Relaxed structures from a DFT study of interstitial H in amorphous InGaZnO4

They can include metastable forms and reference structures, such as a clean host or a free molecule. Learned potentials proposed many of the starting structures, and made any amorphous part.

A periodic cell (Ga24HIn24O96Zn24, charge +1), relaxed in HSE06:
169
Lattice="12.9342 0 0 0 12.9342 0 0 0 12.9342" pbc="T T T"
O 1.105 1.331 0.002
O 0.471 11.258 0.103
O 1.954 4.329 0.232
O 11.588 8.604 0.244
In 7.723 8.625 0.288
In 10.133 11.654 0.292
O 12.05 3.206 0.383
In 10.161 4.125 0.504
O 5.322 11.296 0.473
H 11.583 0.853 0.748
O 8.911 2.488 0.929
Zn 3.795 3.749 0.89
O 10.966 6.034 0.888
O 8.313 5.14 1
O 1.019 6.874 0.977
Zn 7.135 3.601 1.147
O 2.701 9.556 1.129
O 11.073 0.288 1.345
Zn 7.101 11.402 1.266
Zn 2.157 1.332 1.598
O 4.629 7.486 1.592
Ga 1.576 10.965 1.563
In 4.656 9.813 1.778
O 9.07 8.047 1.869
Ga 10.762 8.834 1.868
O 2.698 12.415 1.856
In 2.541 7.628 2.02
O 6.695 9.504 1.974
Zn 12.484 6.245 2.058
Zn 12.397 2.763 2.245
O 10.395 10.61 2.203
O 7.981 12.762 2.169
Ga 8.8 6.269 2.301
O 5.653 3.949 2.39
O 3.048 2.82 2.573
In 9.377 1.37 2.689
O 0.415 1.177 2.855
O 10.606 3.06 2.908
Zn 12.092 12.413 2.94
In 5.252 5.907 2.982
O 0.415 10.915 2.99
O 5.237 0.525 3.075
O 11.819 7.93 3.105
O 12.905 4.641 3.165
Zn 4.911 2.439 3.336
O 3.087 5.922 3.264
O 7.202 6.578 3.32
Ga 3.734 12.445 3.357
Zn 7.385 8.619 3.544
In 1.962 4.191 3.709
O 4.177 10.68 3.675
O 9.709 5.843 3.848
O 2.283 8.69 3.761
Ga 6.916 12.929 3.752
O 10.458 12.921 4.048
O 7.799 1.552 4.175
In 0.335 9.225 4.281
In 9.656 10.938 4.321
O 7.476 11.273 4.438
In 11.168 4.296 4.451
Ga 1.034 1.114 4.577
O 2.791 0.416 4.701
O 9.009 8.886 4.68
In 10.654 7.558 4.897
Zn 7.835 5.585 4.993
O 1.079 2.856 5.071
Zn 2.379 6.777 5.084
Ga 3.303 9.654 5.089
O 5.428 5.951 5.202
O 6.201 8.859 5.159
O 11.494 9.79 5.164
O 5.062 2.78 5.322
O 0.514 7.267 5.271
O 12.833 0.122 5.613
O 2.78 4.814 5.743
Ga 6.216 10.858 5.787
O 5.934 12.884 5.76
O 10.987 2.799 5.933
O 8.016 3.928 5.974
Ga 4.595 4.489 5.974
O 11.081 5.705 6.005
O 3.526 8.012 5.981
O 1.637 10.106 6.012
In 10.795 0.644 6.134
In 7.084 2.004 6.069
Ga 5.268 7.612 6.157
In 4.148 0.935 6.268
Zn 7.931 8.584 6.318
O 4.427 10.584 6.311
O 10.008 11.527 6.434
O 7.997 6.68 6.607
Zn 0.995 11.915 6.607
Ga 9.543 3.43 6.897
In 1.505 3.462 6.983
In 12.69 6.541 7.023
Ga 11.133 9.97 7.009
O 8.93 1.627 7.102
O 10.833 8.055 7.065
O 7.261 10.165 7.244
O 2.743 12.564 7.427
O 3.299 2.449 7.585
O 5.328 4.611 7.666
Zn 9.701 6.486 7.729
Ga 1.262 9.42 7.758
O 5.854 1.654 7.917
O 12.748 10.699 7.861
Ga 3.717 11.081 7.946
Zn 8.693 11.305 7.877
O 0.665 1.848 8.029
O 0.579 4.934 7.995
O 5.691 7.711 7.978
O 9.747 4.568 8.327
O 0.688 7.828 8.296
In 6.878 6.001 8.374
O 11.008 0.489 8.499
Ga 4.825 3.069 8.515
Zn 2.207 0.996 8.738
O 10.24 10.252 8.736
O 2.685 9.846 8.816
O 5.22 11.366 8.883
Zn 6.104 0.118 9.044
Zn 9.166 1.181 9.014
In 6.11 9.435 9.099
O 8.004 12.582 9.127
O 8.53 7.138 9.205
Ga 12.321 1.596 9.291
In 11.618 11.616 9.565
Zn 0.389 4.447 9.836
O 11.775 3.189 9.992
Ga 10.063 3.945 10.056
Zn 0.168 7.545 10.119
In 9.57 8.719 10.066
O 0.046 0.082 10.241
O 6.923 5.092 10.188
O 7.801 9.849 10.171
O 8.989 2.508 10.328
O 4.501 3.207 10.265
O 2.963 0.697 10.417
O 11.254 7.584 10.526
O 1.459 3.079 10.778
O 4.921 9.53 10.894
O 0.799 9.163 11.005
In 2.845 9.196 10.993
Ga 3.124 2.371 11.141
O 0.581 5.918 11.052
In 7.9 11.695 11.051
Zn 8.048 6.261 11.19
O 5.952 12.671 11.163
Zn 5.863 4.096 11.39
O 9.941 5.092 11.487
O 11.117 10.787 11.457
O 2.963 11.197 11.641
Ga 4.781 11.264 11.633
In 1.51 12.661 11.694
O 9.228 0.047 11.889
O 3.156 7.238 11.977
O 9.117 7.745 11.957
Zn 8.502 1.826 12.071
Ga 10.794 6.943 12.207
O 6.486 7.36 12.212
Ga 12.544 9.827 12.207
Zn 5.458 1.181 12.366
O 6.689 2.611 12.418
Ga 1.738 6.021 12.429
Ga 0.714 3.082 12.478
Ga 4.846 6.819 12.695
O 3.818 2.016 12.824
O 4.864 5.011 12.82
O 8.312 10.603 12.86

A periodic cell (Ga24HIn24O96Zn24, charge +1), relaxed in r2SCAN:
169
Lattice="12.9342 0 0 0 12.9342 0 0 0 12.9342" pbc="T T T"
O 1.058 1.407 0.043
O 12.003 3.229 0.145
O 0.421 11.3 0.115
O 1.973 4.392 0.252
In 7.723 8.646 0.262
O 11.56 8.62 0.25
In 10.223 11.797 0.296
O 5.34 11.285 0.457
In 10.18 4.084 0.644
Zn 3.823 3.775 0.881
O 0.976 6.969 0.893
O 8.791 2.449 1.05
O 8.307 5.141 0.965
O 10.898 6.07 0.96
O 2.667 9.555 1.08
Zn 7.107 3.633 1.166
Zn 7.094 11.293 1.306
O 10.967 0.347 1.505
H 7.458 0.704 1.514
Zn 12.181 1.898 1.539
O 4.628 7.51 1.546
Zn 2.18 1.324 1.605
Ga 1.56 10.971 1.553
In 4.62 9.809 1.761
O 2.74 12.395 1.788
O 9.051 8.098 1.888
Ga 10.745 8.894 1.873
Zn 12.477 6.356 2.036
In 2.521 7.619 1.997
O 6.678 9.48 1.979
O 7.788 12.904 2.055
Ga 8.875 6.283 2.239
O 10.393 10.661 2.266
O 5.609 3.966 2.361
O 3.052 2.815 2.542
O 10.827 3.056 2.693
O 0.451 0.982 2.786
In 9.504 1.412 2.813
Zn 11.987 12.275 2.916
In 5.266 5.947 2.972
O 0.42 10.886 2.989
O 5.215 0.555 3.067
O 11.806 7.993 3.11
O 3.107 5.937 3.234
Zn 4.878 2.468 3.333
O 0.07 5.028 3.306
O 7.244 6.566 3.285
Ga 3.707 12.452 3.34
Zn 7.437 8.586 3.523
In 1.916 4.196 3.611
O 2.301 8.695 3.743
O 4.195 10.696 3.675
O 9.75 5.789 3.793
Ga 6.809 0.029 3.912
O 7.824 1.535 4.193
O 10.417 12.91 4.152
In 11.363 4.238 4.323
In 0.34 9.232 4.297
O 7.476 11.265 4.333
In 9.678 10.898 4.398
Ga 0.971 1.089 4.519
O 2.772 0.43 4.684
O 9.024 8.846 4.705
Zn 7.922 5.603 4.935
In 10.68 7.487 4.89
O 0.975 2.857 4.973
Zn 2.351 6.757 5.051
O 6.218 8.848 5.131
Ga 3.307 9.643 5.08
O 5.445 5.954 5.187
O 11.501 9.814 5.2
O 5.099 2.772 5.308
O 0.524 7.344 5.333
O 12.829 0.112 5.636
O 2.777 4.777 5.683
Ga 6.229 10.785 5.739
O 5.95 12.838 5.717
O 10.997 2.787 5.832
Ga 4.592 4.492 5.938
O 8.064 3.984 5.965
O 11.106 5.625 5.97
O 3.516 7.987 5.967
O 1.657 10.12 6.013
In 7.133 2.093 6.102
Ga 5.264 7.607 6.142
In 10.802 0.639 6.198
In 4.157 0.923 6.251
Zn 7.951 8.561 6.344
O 4.445 10.551 6.31
O 9.989 11.511 6.49
O 8.048 6.668 6.588
Zn 1.017 11.922 6.609
Ga 9.642 3.528 6.847
In 1.485 3.428 6.897
In 12.674 6.519 7.034
Ga 11.141 9.952 7.038
O 8.971 1.718 7.14
O 10.857 8.023 7.075
O 7.276 10.154 7.231
O 2.772 12.558 7.426
O 3.293 2.442 7.565
O 5.347 4.59 7.632
Ga 1.273 9.398 7.744
Zn 9.716 6.537 7.789
O 5.851 1.625 7.874
O 12.765 10.694 7.871
Ga 3.738 11.064 7.945
Zn 8.684 11.302 7.92
O 0.666 1.819 7.988
O 0.627 4.917 7.961
O 5.705 7.695 7.959
O 9.778 4.625 8.335
In 6.911 5.973 8.331
O 0.705 7.809 8.314
O 11.005 0.493 8.503
Ga 4.827 3.055 8.483
Zn 2.207 0.993 8.73
O 2.693 9.837 8.815
O 10.246 10.24 8.756
O 5.242 11.357 8.886
Zn 6.117 0.112 9.034
Zn 9.17 1.227 9.037
In 6.126 9.407 9.115
O 8.021 12.608 9.144
O 8.494 7.199 9.213
Ga 12.328 1.61 9.274
In 11.645 11.616 9.566
Zn 0.408 4.47 9.792
O 11.798 3.225 9.918
Ga 10.097 3.988 10.074
Zn 0.156 7.561 10.124
In 9.579 8.75 10.118
O 0.055 0.114 10.247
O 4.572 3.167 10.25
O 6.973 5.065 10.159
O 7.792 9.872 10.229
O 2.96 0.709 10.416
O 9.006 2.558 10.351
O 11.245 7.56 10.529
O 1.504 3.13 10.747
O 4.913 9.535 10.905
O 0.554 5.915 11.044
O 0.761 9.206 10.988
In 2.821 9.219 10.992
Ga 3.147 2.396 11.108
In 7.913 11.73 11.094
O 5.943 12.694 11.142
Zn 8.043 6.265 11.181
Zn 5.9 4.117 11.375
O 9.962 5.108 11.528
O 11.088 10.808 11.457
O 2.951 11.227 11.649
Ga 4.774 11.28 11.621
In 1.498 12.707 11.728
O 9.213 0.13 11.902
O 3.157 7.252 11.929
O 9.116 7.73 11.972
Zn 8.521 1.912 12.094
Ga 10.776 6.875 12.202
O 6.491 7.372 12.159
Ga 12.517 9.839 12.219
Zn 5.427 1.223 12.277
O 6.683 2.626 12.422
Ga 0.748 3.181 12.44
Ga 1.735 6.063 12.402
Ga 4.847 6.84 12.655
O 3.802 2.037 12.81
O 4.872 5.025 12.772
O 8.385 10.649 12.92

A periodic cell (Ga24HIn24O96Zn24, charge +1), relaxed in HSE06:
169
Lattice="12.9342 0 0 0 12.9342 0 0 0 12.9342" pbc="T T T"
O 1.073 1.409 0.035
O 11.999 3.216 0.149
O 0.453 11.296 0.118
O 1.958 4.403 0.238
In 7.735 8.634 0.275
O 11.558 8.642 0.257
In 10.202 11.793 0.297
O 5.335 11.263 0.466
In 10.189 4.091 0.649
Zn 3.797 3.777 0.864
O 10.936 6.058 0.929
O 1.003 6.963 0.908
O 8.805 2.451 1.049
O 8.331 5.135 0.988
O 2.687 9.557 1.113
Zn 7.115 3.635 1.162
Zn 7.096 11.285 1.294
O 10.95 0.331 1.51
H 7.469 0.69 1.516
Zn 12.158 1.889 1.545
Zn 2.159 1.323 1.619
O 4.624 7.501 1.565
Ga 1.571 10.969 1.563
In 4.632 9.801 1.774
O 2.734 12.4 1.81
O 9.058 8.076 1.881
Ga 10.744 8.89 1.878
Zn 12.49 6.349 2.037
In 2.529 7.625 2.011
O 6.682 9.472 1.981
O 7.783 12.892 2.062
Ga 8.847 6.279 2.27
O 10.373 10.651 2.271
O 5.616 3.975 2.366
O 3.038 2.831 2.541
O 10.812 3.053 2.706
O 0.439 0.988 2.797
In 9.501 1.409 2.814
Zn 11.982 12.267 2.913
In 5.255 5.937 2.98
O 0.412 10.871 2.982
O 5.215 0.556 3.082
O 11.797 7.988 3.118
O 3.102 5.935 3.239
Zn 4.867 2.476 3.328
O 0.062 5.009 3.316
O 7.226 6.563 3.297
Ga 3.714 12.449 3.345
Zn 7.429 8.585 3.532
In 1.911 4.202 3.624
O 2.29 8.695 3.748
O 4.186 10.69 3.669
O 9.738 5.793 3.808
Ga 6.807 0.029 3.92
O 7.829 1.526 4.195
O 10.408 12.903 4.158
In 11.345 4.244 4.323
In 0.335 9.227 4.295
In 9.679 10.897 4.407
O 7.476 11.273 4.353
Ga 0.976 1.095 4.522
O 2.776 0.432 4.681
O 9.029 8.848 4.701
In 10.679 7.495 4.889
O 1.012 2.853 4.986
Zn 7.913 5.596 4.955
Zn 2.361 6.761 5.057
O 6.226 8.848 5.143
Ga 3.301 9.643 5.077
O 5.431 5.959 5.189
O 11.506 9.815 5.2
O 5.102 2.779 5.308
O 0.534 7.351 5.335
O 12.832 0.13 5.644
O 2.782 4.777 5.686
Ga 6.233 10.785 5.748
O 5.941 12.847 5.72
O 10.988 2.788 5.818
Ga 4.592 4.494 5.942
O 8.069 3.963 5.962
O 11.119 5.645 5.957
O 3.527 7.994 5.959
O 1.656 10.119 6.014
In 7.136 2.087 6.095
Ga 5.268 7.612 6.144
In 10.804 0.636 6.189
In 4.157 0.932 6.234
Zn 7.958 8.559 6.34
O 4.446 10.552 6.295
O 9.999 11.502 6.495
O 8.014 6.661 6.604
Zn 1.01 11.917 6.603
Ga 9.637 3.503 6.847
In 1.501 3.429 6.901
In 12.684 6.517 7.017
Ga 11.142 9.948 7.039
O 8.976 1.699 7.126
O 10.828 8.027 7.059
O 7.282 10.155 7.229
O 2.776 12.56 7.41
O 3.309 2.438 7.55
O 5.34 4.599 7.634
Ga 1.265 9.401 7.741
Zn 9.705 6.508 7.766
O 5.872 1.636 7.868
O 0.641 4.924 7.94
O 12.762 10.695 7.87
Ga 3.731 11.063 7.924
Zn 8.695 11.284 7.934
O 0.683 1.841 8.005
O 5.699 7.718 7.963
O 9.803 4.599 8.324
O 0.662 7.826 8.301
In 6.88 6.002 8.351
O 11.02 0.496 8.502
Ga 4.838 3.054 8.472
Zn 2.219 0.984 8.718
O 2.689 9.839 8.802
O 10.264 10.234 8.773
O 5.24 11.361 8.847
Zn 6.129 0.104 9.015
Zn 9.177 1.218 9.027
In 6.116 9.431 9.107
O 8.505 7.176 9.206
O 8.029 12.602 9.151
Ga 12.34 1.611 9.276
In 11.648 11.621 9.565
Zn 0.433 4.475 9.778
O 11.815 3.228 9.918
Ga 10.115 3.98 10.072
Zn 0.148 7.578 10.126
In 9.567 8.728 10.097
O 0.058 0.109 10.241
O 4.567 3.146 10.234
O 6.937 5.093 10.161
O 7.8 9.879 10.189
O 9.038 2.545 10.347
O 2.94 0.709 10.418
O 11.241 7.578 10.544
O 1.504 3.136 10.755
O 4.904 9.555 10.88
O 0.592 5.932 11.017
O 0.77 9.207 11.003
In 2.822 9.23 10.979
Ga 3.138 2.392 11.102
In 7.899 11.716 11.089
O 5.936 12.675 11.146
Zn 8.049 6.255 11.181
Zn 5.869 4.121 11.368
O 9.951 5.105 11.519
O 11.119 10.858 11.476
O 2.946 11.229 11.645
Ga 4.764 11.277 11.639
In 1.491 12.707 11.726
O 9.161 0.11 11.934
O 3.164 7.273 11.932
O 9.11 7.737 11.961
Zn 8.527 1.916 12.091
Ga 10.765 6.883 12.202
O 6.488 7.383 12.19
Ga 12.523 9.854 12.227
Zn 5.441 1.24 12.251
O 6.691 2.64 12.414
Ga 0.744 3.18 12.443
Ga 1.74 6.079 12.395
Ga 4.843 6.848 12.666
O 3.814 2.049 12.79
O 4.856 5.036 12.772
O 8.376 10.629 12.906

A periodic cell (Ga24HIn24O96Zn24, charge +1), relaxed in r2SCAN:
169
Lattice="12.9342 0 0 0 12.9342 0 0 0 12.9342" pbc="T T T"
O 1.133 1.392 0.03
O 12.043 3.109 0.031
O 0.444 11.322 0.108
O 2.005 4.43 0.311
O 11.575 8.606 0.253
In 7.733 8.688 0.276
In 10.123 11.708 0.31
O 5.309 11.319 0.46
In 10.321 4.045 0.728
O 8.289 5.218 0.826
Zn 12.277 1.389 0.86
Zn 3.899 3.848 0.919
O 0.977 6.986 0.927
O 8.879 2.536 0.979
O 10.962 6.035 0.959
Zn 7.165 3.623 1.145
O 2.677 9.596 1.117
Zn 7.069 11.431 1.289
Zn 2.572 1.389 1.352
O 10.979 0.229 1.457
O 4.605 7.518 1.572
Ga 1.557 10.998 1.57
In 4.648 9.818 1.772
O 9.065 8.09 1.883
Ga 10.763 8.858 1.878
O 2.655 12.48 1.868
In 2.514 7.652 2.032
O 6.695 9.525 1.989
Zn 12.506 6.342 2.091
Ga 8.822 6.286 2.207
O 7.952 12.789 2.163
O 5.651 3.981 2.33
O 10.41 10.619 2.281
O 3.115 2.835 2.538
In 9.428 1.349 2.702
O 10.844 2.96 2.743
O 0.14 1.197 2.914
O 5.219 0.547 3.047
In 5.246 5.952 2.989
O 0.425 10.936 3.016
Zn 11.863 12.157 2.973
H 12.363 1.874 3.069
O 11.82 7.979 3.128
O 3.089 5.93 3.24
Zn 4.973 2.468 3.343
O 0.05 4.981 3.343
O 7.226 6.567 3.26
Ga 3.725 12.455 3.362
In 1.919 4.178 3.616
Zn 7.395 8.611 3.556
O 9.726 5.762 3.734
O 4.177 10.696 3.679
O 2.281 8.719 3.766
Ga 6.903 12.932 3.757
O 10.391 12.896 4.141
O 7.791 1.57 4.151
In 11.284 4.226 4.326
In 0.332 9.247 4.329
In 9.606 10.895 4.408
O 7.46 11.243 4.417
Ga 0.998 1.062 4.58
O 2.759 0.413 4.691
O 8.995 8.827 4.736
Zn 7.874 5.553 4.909
In 10.642 7.486 4.865
O 1.051 2.828 4.999
Zn 2.355 6.74 5.087
Ga 3.31 9.639 5.101
O 5.437 5.942 5.179
O 6.198 8.843 5.16
O 11.488 9.86 5.179
O 5.087 2.779 5.316
O 0.533 7.336 5.336
O 12.827 0.092 5.655
O 2.792 4.788 5.714
O 5.94 12.858 5.708
Ga 6.218 10.812 5.775
O 11.028 2.797 5.889
O 8.069 3.925 5.91
Ga 4.611 4.492 5.971
O 11.051 5.643 5.965
O 3.528 7.98 5.969
O 1.651 10.113 6.037
In 7.129 2.022 6.064
In 10.78 0.636 6.178
Ga 5.277 7.584 6.167
In 4.165 0.92 6.254
O 4.431 10.569 6.325
Zn 7.938 8.525 6.415
O 7.98 6.611 6.526
O 9.976 11.51 6.499
Zn 1.003 11.91 6.657
In 1.499 3.452 6.918
Ga 9.612 3.508 6.852
In 12.653 6.53 7.026
O 10.902 8.034 7.029
Ga 11.133 9.961 7.03
O 8.968 1.689 7.123
O 7.249 10.145 7.263
O 2.769 12.559 7.445
O 3.309 2.449 7.58
O 5.393 4.603 7.663
Zn 9.705 6.525 7.666
Ga 1.258 9.386 7.761
O 5.864 1.614 7.878
O 12.757 10.69 7.892
Zn 8.682 11.269 7.928
O 0.681 1.832 8.006
O 0.598 4.926 7.966
O 5.664 7.662 7.994
Ga 3.736 11.061 7.967
O 9.71 4.635 8.334
O 0.712 7.79 8.331
In 6.967 6.016 8.428
O 11.001 0.484 8.498
Ga 4.864 3.053 8.471
Zn 2.232 1.017 8.723
O 2.68 9.836 8.828
O 10.24 10.22 8.767
O 8.475 7.454 8.898
O 5.225 11.335 8.94
Zn 6.106 0.092 9.02
Zn 9.162 1.222 9.02
In 6.158 9.374 9.122
O 8.012 12.606 9.12
Ga 12.31 1.61 9.253
In 11.603 11.612 9.582
Zn 0.394 4.475 9.801
O 11.79 3.235 9.881
Ga 10.079 3.996 10.071
Zn 0.145 7.552 10.135
In 9.542 8.694 10.126
O 4.623 3.158 10.244
O 0.014 0.125 10.274
O 8.998 2.554 10.329
O 7.095 5.158 10.283
O 7.785 9.872 10.271
O 2.966 0.72 10.42
O 11.234 7.528 10.52
O 1.573 3.181 10.768
O 4.93 9.492 10.925
O 0.769 9.188 11.012
In 2.832 9.205 10.97
Ga 3.202 2.401 11.095
O 0.541 5.902 11.087
In 7.918 11.752 11.064
O 5.949 12.695 11.147
Zn 5.932 4.121 11.344
O 11.089 10.792 11.478
O 10.02 5.058 11.573
O 2.977 11.211 11.623
Ga 4.805 11.253 11.601
Zn 8.032 6.004 11.747
In 1.515 12.655 11.656
O 9.257 0.121 11.87
O 3.151 7.266 11.944
O 9.111 7.678 11.992
Zn 8.55 1.899 12.085
Ga 10.796 6.846 12.196
Ga 12.522 9.843 12.231
Zn 5.523 1.193 12.347
O 6.502 7.353 12.278
O 6.708 2.646 12.41
Ga 0.823 3.251 12.45
Ga 1.734 6.097 12.43
O 4.865 5.04 12.717
Ga 4.831 6.86 12.681
O 3.858 2.047 12.821
O 8.32 10.663 12.892

A periodic cell (Ga24HIn24O96Zn24, charge +1), relaxed in HSE06:
169
Lattice="12.9342 0 0 0 12.9342 0 0 0 12.9342" pbc="T T T"
O 1.128 1.391 0.031
O 12.044 3.116 0.051
O 0.471 11.312 0.109
O 1.999 4.436 0.291
O 11.575 8.626 0.264
In 7.745 8.679 0.293
In 10.119 11.706 0.293
O 5.314 11.301 0.477
In 10.318 4.05 0.723
O 8.301 5.219 0.835
Zn 12.276 1.404 0.893
Zn 3.881 3.856 0.909
O 10.985 6.023 0.937
O 1.005 6.976 0.94
O 8.886 2.543 0.975
Zn 7.164 3.631 1.134
O 2.697 9.599 1.148
Zn 2.58 1.388 1.341
Zn 7.089 11.413 1.295
O 10.971 0.217 1.444
O 4.603 7.51 1.59
Ga 1.567 10.996 1.578
In 4.659 9.815 1.789
O 9.071 8.072 1.878
Ga 10.761 8.86 1.884
O 2.649 12.485 1.885
In 2.523 7.656 2.043
O 6.698 9.514 1.994
Zn 12.514 6.338 2.086
Ga 8.801 6.28 2.225
O 7.927 12.806 2.166
O 5.645 3.99 2.329
O 10.388 10.614 2.281
O 3.098 2.848 2.535
In 9.421 1.341 2.694
O 10.826 2.951 2.751
O 0.112 1.199 2.936
In 5.238 5.944 3
O 0.415 10.916 3.005
Zn 11.843 12.133 2.956
O 5.211 0.553 3.076
H 12.33 1.863 3.095
O 11.809 7.974 3.134
O 3.086 5.926 3.243
Zn 4.955 2.481 3.345
O 0.043 4.965 3.344
O 7.212 6.558 3.27
Ga 3.722 12.456 3.372
In 1.913 4.183 3.622
Zn 7.39 8.601 3.563
O 9.714 5.759 3.741
O 4.164 10.695 3.675
Ga 6.901 0.006 3.765
O 2.272 8.715 3.77
O 10.38 12.882 4.142
O 7.8 1.563 4.165
In 11.272 4.225 4.318
In 0.327 9.239 4.327
In 9.603 10.893 4.423
O 7.46 11.257 4.432
Ga 0.994 1.071 4.585
O 2.753 0.418 4.693
O 9.003 8.828 4.729
Zn 7.879 5.546 4.927
In 10.64 7.486 4.86
O 1.077 2.83 5.007
Zn 2.365 6.742 5.092
Ga 3.304 9.637 5.097
O 5.422 5.948 5.182
O 6.206 8.844 5.169
O 11.495 9.866 5.178
O 5.089 2.788 5.32
O 0.542 7.34 5.336
O 12.827 0.113 5.671
O 2.794 4.787 5.716
O 5.93 12.865 5.724
Ga 6.221 10.819 5.784
O 11.014 2.789 5.865
O 8.07 3.913 5.926
O 11.065 5.653 5.944
Ga 4.609 4.497 5.977
O 3.537 7.986 5.965
O 1.651 10.109 6.037
In 7.133 2.02 6.066
In 10.776 0.63 6.165
In 4.164 0.931 6.239
Ga 5.279 7.59 6.169
O 4.432 10.565 6.311
Zn 7.938 8.527 6.401
O 7.958 6.61 6.542
O 9.984 11.501 6.505
Zn 0.996 11.901 6.646
In 1.513 3.453 6.919
Ga 9.614 3.483 6.852
In 12.659 6.529 7.007
O 10.889 8.031 7.009
Ga 11.137 9.952 7.027
O 8.977 1.67 7.113
O 7.256 10.147 7.259
O 2.772 12.56 7.428
O 3.322 2.444 7.566
Zn 9.701 6.495 7.649
O 5.378 4.617 7.67
Ga 1.256 9.384 7.758
O 5.887 1.632 7.877
O 0.606 4.931 7.943
O 12.757 10.685 7.888
Ga 3.728 11.061 7.943
Zn 8.694 11.252 7.945
O 0.697 1.857 8.023
O 5.672 7.69 7.996
O 9.754 4.607 8.324
O 0.678 7.801 8.317
In 6.944 6.043 8.442
O 11.016 0.482 8.501
Ga 4.87 3.055 8.463
Zn 2.241 1.007 8.712
O 2.68 9.838 8.816
O 10.26 10.208 8.776
O 8.503 7.402 8.915
O 5.225 11.343 8.893
Zn 6.12 0.088 8.998
Zn 9.171 1.211 9.015
In 6.144 9.407 9.113
O 8.019 12.598 9.13
Ga 12.322 1.607 9.255
In 11.612 11.61 9.573
Zn 0.419 4.475 9.784
O 11.811 3.229 9.893
Ga 10.103 3.987 10.069
Zn 0.143 7.563 10.136
In 9.535 8.676 10.111
O 4.611 3.14 10.232
O 7.796 9.877 10.229
O 0.026 0.11 10.259
O 9.028 2.546 10.326
O 7.058 5.181 10.282
O 2.943 0.72 10.426
O 11.237 7.555 10.547
O 1.572 3.181 10.777
O 4.924 9.52 10.903
O 0.783 9.186 11.024
In 2.836 9.219 10.959
Ga 3.191 2.396 11.092
O 0.582 5.913 11.058
In 7.901 11.736 11.063
O 5.941 12.676 11.153
Zn 5.9 4.126 11.334
O 11.123 10.83 11.486
O 10.014 5.06 11.561
O 2.971 11.215 11.627
Ga 4.794 11.253 11.633
Zn 8.028 6.016 11.729
In 1.505 12.653 11.658
O 9.209 0.103 11.889
O 3.161 7.288 11.948
O 9.104 7.687 11.985
Zn 8.552 1.904 12.08
Ga 10.781 6.848 12.198
Ga 12.53 9.847 12.234
Zn 5.529 1.207 12.324
O 6.498 7.371 12.305
O 6.709 2.658 12.398
Ga 1.744 6.109 12.421
Ga 0.816 3.25 12.451
O 4.855 5.053 12.717
Ga 4.831 6.868 12.693
O 3.858 2.05 12.81
O 8.323 10.645 12.883
